Relaxed structures from a DFT study of Ir(EtCp)(CO) adsorbed on Ir(111)

They can include metastable forms and reference structures, such as a clean host or a free molecule. Learned potentials proposed many of the starting structures, and made any amorphous part.

A slab (C8H9Ir151O), relaxed in rev-vdW-DF2 with the first 100 atoms held:
169
Lattice="13.643 0 0 -6.8215 11.8152 0 0 0 30" pbc="T T F"
Ir 1.364 0.788 6
Ir 4.093 0.788 6
Ir 6.821 0.788 6
Ir 9.55 0.788 6
Ir 12.279 0.788 6
Ir 0 3.151 6
Ir 2.729 3.151 6
Ir 5.457 3.151 6
Ir 8.186 3.151 6
Ir 10.914 3.151 6
Ir -1.364 5.514 6
Ir 1.364 5.514 6
Ir 4.093 5.514 6
Ir 6.822 5.514 6
Ir 9.55 5.514 6
Ir -2.729 7.877 6
Ir 0 7.877 6
Ir 2.729 7.877 6
Ir 5.457 7.877 6
Ir 8.186 7.877 6
Ir -4.093 10.24 6
Ir -1.364 10.24 6
Ir 1.364 10.24 6
Ir 4.093 10.24 6
Ir 6.822 10.24 6
Ir 0 0 8.228
Ir 2.729 0 8.228
Ir 5.457 0 8.228
Ir 8.186 0 8.228
Ir 10.914 0 8.228
Ir -1.364 2.363 8.228
Ir 1.364 2.363 8.228
Ir 4.093 2.363 8.228
Ir 6.822 2.363 8.228
Ir 9.55 2.363 8.228
Ir -2.729 4.726 8.228
Ir 0 4.726 8.228
Ir 2.729 4.726 8.228
Ir 5.457 4.726 8.228
Ir 8.186 4.726 8.228
Ir -4.093 7.089 8.228
Ir -1.364 7.089 8.228
Ir 1.364 7.089 8.228
Ir 4.093 7.089 8.228
Ir 6.821 7.089 8.228
Ir -5.457 9.452 8.228
Ir -2.729 9.452 8.228
Ir 0 9.452 8.228
Ir 2.729 9.452 8.228
Ir 5.457 9.452 8.228
Ir 0 1.575 10.456
Ir 2.729 1.575 10.456
Ir 5.457 1.575 10.456
Ir 8.186 1.575 10.456
Ir 10.914 1.575 10.456
Ir -1.364 3.938 10.456
Ir 1.364 3.938 10.456
Ir 4.093 3.938 10.456
Ir 6.822 3.938 10.456
Ir 9.55 3.938 10.456
Ir -2.729 6.301 10.456
Ir 0 6.301 10.456
Ir 2.729 6.301 10.456
Ir 5.457 6.301 10.456
Ir 8.186 6.301 10.456
Ir -4.093 8.665 10.456
Ir -1.364 8.665 10.456
Ir 1.364 8.665 10.456
Ir 4.093 8.665 10.456
Ir 6.821 8.665 10.456
Ir -5.457 11.027 10.456
Ir -2.729 11.027 10.456
Ir 0 11.027 10.456
Ir 2.729 11.027 10.456
Ir 5.457 11.027 10.456
Ir 1.364 0.788 12.684
Ir 4.093 0.788 12.684
Ir 6.821 0.788 12.684
Ir 9.55 0.788 12.684
Ir 12.279 0.788 12.684
Ir 0 3.151 12.684
Ir 2.729 3.151 12.684
Ir 5.457 3.151 12.684
Ir 8.186 3.151 12.684
Ir 10.914 3.151 12.684
Ir -1.364 5.514 12.684
Ir 1.364 5.514 12.684
Ir 4.093 5.514 12.684
Ir 6.822 5.514 12.684
Ir 9.55 5.514 12.684
Ir -2.729 7.877 12.684
Ir 0 7.877 12.684
Ir 2.729 7.877 12.684
Ir 5.457 7.877 12.684
Ir 8.186 7.877 12.684
Ir -4.093 10.24 12.684
Ir -1.364 10.24 12.684
Ir 1.364 10.24 12.684
Ir 4.093 10.24 12.684
Ir 6.822 10.24 12.684
Ir 0.003 0.001 14.9
Ir 10.918 0.001 14.9
Ir -1.362 2.37 14.907
Ir 1.365 2.364 14.9
Ir 4.094 2.362 14.9
Ir 6.824 2.362 14.901
Ir 9.554 2.365 14.901
Ir -2.723 4.736 14.915
Ir -0.002 4.737 14.917
Ir 2.729 4.728 14.898
Ir 5.46 4.726 14.903
Ir 8.19 4.728 14.899
Ir -4.081 7.096 14.903
Ir -1.361 7.086 14.898
Ir 1.357 7.097 14.904
Ir 4.095 7.09 14.9
Ir 6.825 7.088 14.902
Ir -2.707 9.44 14.933
Ir -0.015 9.44 14.93
Ir -5.451 9.451 14.902
Ir 2.727 9.452 14.903
Ir 5.46 9.452 14.897
Ir -4.089 11.812 14.905
Ir -1.361 11.809 14.902
Ir 1.366 11.813 14.904
Ir 0.004 1.57 17.09
Ir 2.73 1.58 17.088
Ir 5.457 1.583 17.087
Ir 8.188 1.581 17.087
Ir 10.911 1.57 17.09
Ir -1.364 3.91 17.085
Ir 1.371 3.932 17.087
Ir 4.099 3.939 17.086
Ir 6.818 3.939 17.086
Ir 9.54 3.93 17.09
Ir -2.789 6.279 17.118
Ir 0.059 6.281 17.125
Ir 2.735 6.303 17.079
Ir 5.459 6.301 17.087
Ir 8.181 6.302 17.084
Ir -4.131 8.68 17.081
Ir 1.406 8.683 17.081
Ir 4.101 8.667 17.086
Ir 6.816 8.668 17.087
Ir -5.465 11.032 17.087
Ir 2.737 11.033 17.088
Ir 5.459 11.027 17.084
Ir -2.733 11.053 17.083
Ir 0.01 11.055 17.086
Ir -1.364 8.685 17.306
Ir -1.377 6.764 19.231
C -1.295 8.854 19.257
H 1.234 4.46 19.85
H -1.46 3.901 19.952
H 2.107 6.848 19.957
O -1.243 9.627 20.151
C -1.449 4.887 20.416
H 10.002 5.411 20.526
C -2.609 5.68 20.733
H 3.216 5.679 20.705
C 1.136 5.077 20.764
C -0.262 5.601 20.834
C 2.224 6.143 20.797
C -2.149 6.891 21.331
C -0.708 6.845 21.383
H 1.264 4.375 21.61
H 2.208 6.72 21.734
H -2.768 7.724 21.653
H -0.069 7.644 21.75

A slab (C8H9Ir151O), relaxed in rev-vdW-DF2 with the first 100 atoms held:
169
Lattice="13.643 0 0 -6.8215 11.8152 0 0 0 30" pbc="T T F"
Ir 1.364 0.788 6
Ir 4.093 0.788 6
Ir 6.821 0.788 6
Ir 9.55 0.788 6
Ir 12.279 0.788 6
Ir 0 3.151 6
Ir 2.729 3.151 6
Ir 5.457 3.151 6
Ir 8.186 3.151 6
Ir 10.914 3.151 6
Ir -1.364 5.514 6
Ir 1.364 5.514 6
Ir 4.093 5.514 6
Ir 6.822 5.514 6
Ir 9.55 5.514 6
Ir -2.729 7.877 6
Ir 0 7.877 6
Ir 2.729 7.877 6
Ir 5.457 7.877 6
Ir 8.186 7.877 6
Ir -4.093 10.24 6
Ir -1.364 10.24 6
Ir 1.364 10.24 6
Ir 4.093 10.24 6
Ir 6.822 10.24 6
Ir 0 0 8.228
Ir 2.729 0 8.228
Ir 5.457 0 8.228
Ir 8.186 0 8.228
Ir 10.914 0 8.228
Ir -1.364 2.363 8.228
Ir 1.364 2.363 8.228
Ir 4.093 2.363 8.228
Ir 6.822 2.363 8.228
Ir 9.55 2.363 8.228
Ir -2.729 4.726 8.228
Ir 0 4.726 8.228
Ir 2.729 4.726 8.228
Ir 5.457 4.726 8.228
Ir 8.186 4.726 8.228
Ir -4.093 7.089 8.228
Ir -1.364 7.089 8.228
Ir 1.364 7.089 8.228
Ir 4.093 7.089 8.228
Ir 6.821 7.089 8.228
Ir -5.457 9.452 8.228
Ir -2.729 9.452 8.228
Ir 0 9.452 8.228
Ir 2.729 9.452 8.228
Ir 5.457 9.452 8.228
Ir 0 1.575 10.456
Ir 2.729 1.575 10.456
Ir 5.457 1.575 10.456
Ir 8.186 1.575 10.456
Ir 10.914 1.575 10.456
Ir -1.364 3.938 10.456
Ir 1.364 3.938 10.456
Ir 4.093 3.938 10.456
Ir 6.822 3.938 10.456
Ir 9.55 3.938 10.456
Ir -2.729 6.301 10.456
Ir 0 6.301 10.456
Ir 2.729 6.301 10.456
Ir 5.457 6.301 10.456
Ir 8.186 6.301 10.456
Ir -4.093 8.665 10.456
Ir -1.364 8.665 10.456
Ir 1.364 8.665 10.456
Ir 4.093 8.665 10.456
Ir 6.821 8.665 10.456
Ir -5.457 11.027 10.456
Ir -2.729 11.027 10.456
Ir 0 11.027 10.456
Ir 2.729 11.027 10.456
Ir 5.457 11.027 10.456
Ir 1.364 0.788 12.684
Ir 4.093 0.788 12.684
Ir 6.821 0.788 12.684
Ir 9.55 0.788 12.684
Ir 12.279 0.788 12.684
Ir 0 3.151 12.684
Ir 2.729 3.151 12.684
Ir 5.457 3.151 12.684
Ir 8.186 3.151 12.684
Ir 10.914 3.151 12.684
Ir -1.364 5.514 12.684
Ir 1.364 5.514 12.684
Ir 4.093 5.514 12.684
Ir 6.822 5.514 12.684
Ir 9.55 5.514 12.684
Ir -2.729 7.877 12.684
Ir 0 7.877 12.684
Ir 2.729 7.877 12.684
Ir 5.457 7.877 12.684
Ir 8.186 7.877 12.684
Ir -4.093 10.24 12.684
Ir -1.364 10.24 12.684
Ir 1.364 10.24 12.684
Ir 4.093 10.24 12.684
Ir 6.822 10.24 12.684
Ir 0 0.001 14.9
Ir 2.73 -0.001 14.9
Ir 5.46 0 14.9
Ir 8.19 0.002 14.901
Ir 10.916 0.007 14.906
Ir -1.367 2.373 14.916
Ir 1.365 2.365 14.898
Ir 4.096 2.364 14.902
Ir 6.826 2.365 14.9
Ir 9.556 2.373 14.915
Ir -2.726 4.723 14.899
Ir -0.007 4.733 14.906
Ir 2.731 4.727 14.901
Ir 5.461 4.725 14.903
Ir 8.199 4.732 14.904
Ir -4.073 7.077 14.932
Ir -1.379 7.077 14.932
Ir 1.362 7.088 14.903
Ir 4.095 7.089 14.898
Ir 6.828 7.088 14.902
Ir -5.454 9.449 14.903
Ir -2.725 9.446 14.901
Ir 0.002 9.45 14.904
Ir 2.732 9.453 14.901
Ir 5.46 9.453 14.899
Ir 10.914 1.546 17.084
Ir 0.006 1.569 17.083
Ir 2.735 1.576 17.084
Ir 5.454 1.576 17.085
Ir 8.177 1.568 17.091
Ir -1.305 3.919 17.122
Ir 1.37 3.94 17.083
Ir 4.094 3.938 17.087
Ir 6.818 3.939 17.085
Ir 9.493 3.915 17.127
Ir 0.042 6.319 17.084
Ir 2.737 6.304 17.087
Ir 5.451 6.305 17.086
Ir 8.146 6.316 17.079
Ir -4.1 8.694 17.081
Ir -1.353 8.693 17.086
Ir 1.373 8.67 17.088
Ir 4.095 8.665 17.084
Ir 6.814 8.669 17.087
Ir -5.456 11.032 17.086
Ir -2.729 11.036 17.087
Ir 0.003 11.034 17.087
Ir 2.726 11.022 17.09
Ir 5.46 11.022 17.089
Ir -2.73 6.327 17.297
Ir 10.925 4.429 19.233
C -2.78 6.518 19.245
H 0.016 1.321 19.755
H 11.259 1.595 19.995
H 0.476 3.774 20.051
O -2.831 7.301 20.132
C 11.119 2.576 20.446
H 8.871 2.769 20.488
H 1.457 1.586 20.744
C 0.367 1.722 20.723
C 9.845 3.194 20.717
C 0.01 3.198 20.871
C -1.469 3.462 20.887
C 10.099 4.466 21.314
C -2.115 4.631 21.399
H -0.076 1.111 21.524
H 9.354 5.198 21.614
H 0.434 3.603 21.805
H -1.606 5.516 21.775

A slab (C8H9Ir151O), relaxed in rev-vdW-DF2 with the first 100 atoms held:
169
Lattice="13.643 0 0 -6.8215 11.8152 0 0 0 30" pbc="T T F"
Ir 1.364 0.788 6
Ir 4.093 0.788 6
Ir 6.821 0.788 6
Ir 9.55 0.788 6
Ir 12.279 0.788 6
Ir 0 3.151 6
Ir 2.729 3.151 6
Ir 5.457 3.151 6
Ir 8.186 3.151 6
Ir 10.914 3.151 6
Ir -1.364 5.514 6
Ir 1.364 5.514 6
Ir 4.093 5.514 6
Ir 6.822 5.514 6
Ir 9.55 5.514 6
Ir -2.729 7.877 6
Ir 0 7.877 6
Ir 2.729 7.877 6
Ir 5.457 7.877 6
Ir 8.186 7.877 6
Ir -4.093 10.24 6
Ir -1.364 10.24 6
Ir 1.364 10.24 6
Ir 4.093 10.24 6
Ir 6.822 10.24 6
Ir 0 0 8.228
Ir 2.729 0 8.228
Ir 5.457 0 8.228
Ir 8.186 0 8.228
Ir 10.914 0 8.228
Ir -1.364 2.363 8.228
Ir 1.364 2.363 8.228
Ir 4.093 2.363 8.228
Ir 6.822 2.363 8.228
Ir 9.55 2.363 8.228
Ir -2.729 4.726 8.228
Ir 0 4.726 8.228
Ir 2.729 4.726 8.228
Ir 5.457 4.726 8.228
Ir 8.186 4.726 8.228
Ir -4.093 7.089 8.228
Ir -1.364 7.089 8.228
Ir 1.364 7.089 8.228
Ir 4.093 7.089 8.228
Ir 6.821 7.089 8.228
Ir -5.457 9.452 8.228
Ir -2.729 9.452 8.228
Ir 0 9.452 8.228
Ir 2.729 9.452 8.228
Ir 5.457 9.452 8.228
Ir 0 1.575 10.456
Ir 2.729 1.575 10.456
Ir 5.457 1.575 10.456
Ir 8.186 1.575 10.456
Ir 10.914 1.575 10.456
Ir -1.364 3.938 10.456
Ir 1.364 3.938 10.456
Ir 4.093 3.938 10.456
Ir 6.822 3.938 10.456
Ir 9.55 3.938 10.456
Ir -2.729 6.301 10.456
Ir 0 6.301 10.456
Ir 2.729 6.301 10.456
Ir 5.457 6.301 10.456
Ir 8.186 6.301 10.456
Ir -4.093 8.665 10.456
Ir -1.364 8.665 10.456
Ir 1.364 8.665 10.456
Ir 4.093 8.665 10.456
Ir 6.821 8.665 10.456
Ir -5.457 11.027 10.456
Ir -2.729 11.027 10.456
Ir 0 11.027 10.456
Ir 2.729 11.027 10.456
Ir 5.457 11.027 10.456
Ir 1.364 0.788 12.684
Ir 4.093 0.788 12.684
Ir 6.821 0.788 12.684
Ir 9.55 0.788 12.684
Ir 12.279 0.788 12.684
Ir 0 3.151 12.684
Ir 2.729 3.151 12.684
Ir 5.457 3.151 12.684
Ir 8.186 3.151 12.684
Ir 10.914 3.151 12.684
Ir -1.364 5.514 12.684
Ir 1.364 5.514 12.684
Ir 4.093 5.514 12.684
Ir 6.822 5.514 12.684
Ir 9.55 5.514 12.684
Ir -2.729 7.877 12.684
Ir 0 7.877 12.684
Ir 2.729 7.877 12.684
Ir 5.457 7.877 12.684
Ir 8.186 7.877 12.684
Ir -4.093 10.24 12.684
Ir -1.364 10.24 12.684
Ir 1.364 10.24 12.684
Ir 4.093 10.24 12.684
Ir 6.822 10.24 12.684
Ir -1.365 2.365 14.903
Ir 1.365 2.362 14.902
Ir 4.094 2.361 14.903
Ir 6.823 2.361 14.901
Ir 9.553 2.362 14.904
Ir -2.725 4.745 14.931
Ir -0.01 4.729 14.905
Ir 2.727 4.725 14.899
Ir 5.459 4.725 14.9
Ir 8.193 4.726 14.901
Ir -4.072 7.077 14.932
Ir -1.359 7.087 14.899
Ir 1.354 7.085 14.917
Ir 4.092 7.088 14.901
Ir 6.826 7.088 14.905
Ir -5.453 9.447 14.901
Ir -2.728 9.439 14.903
Ir -0.005 9.443 14.914
Ir 2.724 9.447 14.906
Ir 5.458 9.449 14.9
Ir -6.82 11.813 14.897
Ir -4.091 11.813 14.901
Ir -1.363 11.811 14.899
Ir 1.365 11.812 14.901
Ir 4.093 11.812 14.9
Ir 0.002 1.567 17.087
Ir 2.73 1.574 17.087
Ir 5.455 1.578 17.086
Ir 8.182 1.57 17.087
Ir 10.914 1.565 17.088
Ir -1.358 3.892 17.081
Ir 1.368 3.933 17.083
Ir 4.095 3.933 17.085
Ir 6.815 3.934 17.086
Ir 9.53 3.914 17.085
Ir 0.05 6.257 17.131
Ir 2.737 6.298 17.087
Ir 5.454 6.298 17.087
Ir 8.16 6.293 17.083
Ir -4.126 8.69 17.081
Ir -1.375 8.728 17.114
Ir 1.389 8.678 17.083
Ir 4.099 8.664 17.09
Ir 6.813 8.668 17.088
Ir -5.463 11.031 17.086
Ir -2.732 11.033 17.083
Ir 0.002 11.04 17.09
Ir 2.731 11.033 17.09
Ir 5.458 11.026 17.085
Ir -2.749 6.29 17.298
C -2.855 6.123 19.248
Ir -1.111 7.266 19.23
H 1.406 8.621 19.923
H -3.964 8.92 19.981
O 10.144 5.666 20.131
C 0.518 8.206 20.399
H -0.895 9.956 20.408
C -0.704 8.917 20.67
H 1.096 6.059 20.779
H -3.246 10.294 20.846
C 0.359 6.853 20.863
C -3.775 9.339 20.983
C -1.619 8.026 21.321
C -0.949 6.746 21.419
H -4.747 9.559 21.445
H -1.4 5.84 21.816
C -2.983 8.355 21.844
H -3.547 7.419 21.966
H -2.851 8.771 22.861

A slab (C8H9Ir151O), relaxed in rev-vdW-DF2 with the first 100 atoms held:
169
Lattice="13.643 0 0 -6.8215 11.8152 0 0 0 30" pbc="T T F"
Ir 1.364 0.788 6
Ir 4.093 0.788 6
Ir 6.821 0.788 6
Ir 9.55 0.788 6
Ir 12.279 0.788 6
Ir 0 3.151 6
Ir 2.729 3.151 6
Ir 5.457 3.151 6
Ir 8.186 3.151 6
Ir 10.914 3.151 6
Ir -1.364 5.514 6
Ir 1.364 5.514 6
Ir 4.093 5.514 6
Ir 6.822 5.514 6
Ir 9.55 5.514 6
Ir -2.729 7.877 6
Ir 0 7.877 6
Ir 2.729 7.877 6
Ir 5.457 7.877 6
Ir 8.186 7.877 6
Ir -4.093 10.24 6
Ir -1.364 10.24 6
Ir 1.364 10.24 6
Ir 4.093 10.24 6
Ir 6.822 10.24 6
Ir 0 0 8.228
Ir 2.729 0 8.228
Ir 5.457 0 8.228
Ir 8.186 0 8.228
Ir 10.914 0 8.228
Ir -1.364 2.363 8.228
Ir 1.364 2.363 8.228
Ir 4.093 2.363 8.228
Ir 6.822 2.363 8.228
Ir 9.55 2.363 8.228
Ir -2.729 4.726 8.228
Ir 0 4.726 8.228
Ir 2.729 4.726 8.228
Ir 5.457 4.726 8.228
Ir 8.186 4.726 8.228
Ir -4.093 7.089 8.228
Ir -1.364 7.089 8.228
Ir 1.364 7.089 8.228
Ir 4.093 7.089 8.228
Ir 6.821 7.089 8.228
Ir -5.457 9.452 8.228
Ir -2.729 9.452 8.228
Ir 0 9.452 8.228
Ir 2.729 9.452 8.228
Ir 5.457 9.452 8.228
Ir 0 1.575 10.456
Ir 2.729 1.575 10.456
Ir 5.457 1.575 10.456
Ir 8.186 1.575 10.456
Ir 10.914 1.575 10.456
Ir -1.364 3.938 10.456
Ir 1.364 3.938 10.456
Ir 4.093 3.938 10.456
Ir 6.822 3.938 10.456
Ir 9.55 3.938 10.456
Ir -2.729 6.301 10.456
Ir 0 6.301 10.456
Ir 2.729 6.301 10.456
Ir 5.457 6.301 10.456
Ir 8.186 6.301 10.456
Ir -4.093 8.665 10.456
Ir -1.364 8.665 10.456
Ir 1.364 8.665 10.456
Ir 4.093 8.665 10.456
Ir 6.821 8.665 10.456
Ir -5.457 11.027 10.456
Ir -2.729 11.027 10.456
Ir 0 11.027 10.456
Ir 2.729 11.027 10.456
Ir 5.457 11.027 10.456
Ir 1.364 0.788 12.684
Ir 4.093 0.788 12.684
Ir 6.821 0.788 12.684
Ir 9.55 0.788 12.684
Ir 12.279 0.788 12.684
Ir 0 3.151 12.684
Ir 2.729 3.151 12.684
Ir 5.457 3.151 12.684
Ir 8.186 3.151 12.684
Ir 10.914 3.151 12.684
Ir -1.364 5.514 12.684
Ir 1.364 5.514 12.684
Ir 4.093 5.514 12.684
Ir 6.822 5.514 12.684
Ir 9.55 5.514 12.684
Ir -2.729 7.877 12.684
Ir 0 7.877 12.684
Ir 2.729 7.877 12.684
Ir 5.457 7.877 12.684
Ir 8.186 7.877 12.684
Ir -4.093 10.24 12.684
Ir -1.364 10.24 12.684
Ir 1.364 10.24 12.684
Ir 4.093 10.24 12.684
Ir 6.822 10.24 12.684
Ir 0 0.004 14.904
Ir 2.732 0.002 14.894
Ir 5.468 0.001 14.898
Ir 8.192 0.014 14.914
Ir 10.91 0.002 14.887
Ir 1.36 2.366 14.903
Ir 4.102 2.366 14.898
Ir 6.835 2.359 14.925
Ir 9.547 2.361 14.915
Ir 12.266 2.368 14.93
Ir -2.728 4.722 14.899
Ir -0.022 4.712 14.932
Ir 2.73 4.726 14.905
Ir 5.473 4.717 14.92
Ir 8.172 4.715 14.92
Ir -4.089 7.088 14.902
Ir -1.355 7.086 14.896
Ir 1.368 7.084 14.904
Ir 4.097 7.083 14.897
Ir 6.823 7.086 14.896
Ir 5.46 9.449 14.898
Ir -5.455 9.452 14.895
Ir -2.722 9.451 14.894
Ir 0.008 9.456 14.899
Ir 2.732 9.454 14.902
Ir 10.971 1.48 17.132
Ir 0.037 1.565 17.088
Ir 2.735 1.574 17.085
Ir 5.426 1.558 17.069
Ir 1.386 3.935 17.087
Ir 4.089 3.937 17.085
Ir 9.547 4.026 17.055
Ir 0.01 6.321 17.086
Ir 2.739 6.306 17.085
Ir 5.453 6.315 17.084
Ir 8.192 6.323 17.078
Ir -2.706 6.356 17.077
Ir -4.091 8.68 17.085
Ir -1.354 8.675 17.085
Ir 1.369 8.666 17.086
Ir 4.098 8.653 17.087
Ir 6.826 8.669 17.085
Ir -5.447 11.021 17.082
Ir -2.728 11.025 17.081
Ir 0.003 11.021 17.081
Ir 2.74 11.015 17.081
Ir 5.46 11.019 17.076
Ir 8.177 1.561 17.234
Ir 6.85 3.942 17.2
Ir -1.337 3.954 17.315
Ir 10.473 3.038 19.118
C 7.753 1.999 19.324
C 7.228 3.421 19.301
C -1.448 4.014 19.349
H 8.141 6.137 19.308
H 7.02 1.225 19.591
H 6.177 3.541 19.619
C 8.143 4.213 20.146
C 8.956 2.02 20.21
O -0.793 4.351 20.278
C 8.034 5.672 20.337
H 6.989 5.928 20.595
H 9.314 1.107 20.691
C 9.071 3.352 20.788
H 10.071 6.12 20.944
C 9.04 6.321 21.275
H 8.899 7.409 21.289
H 9.648 3.623 21.673
H 8.931 5.953 22.306
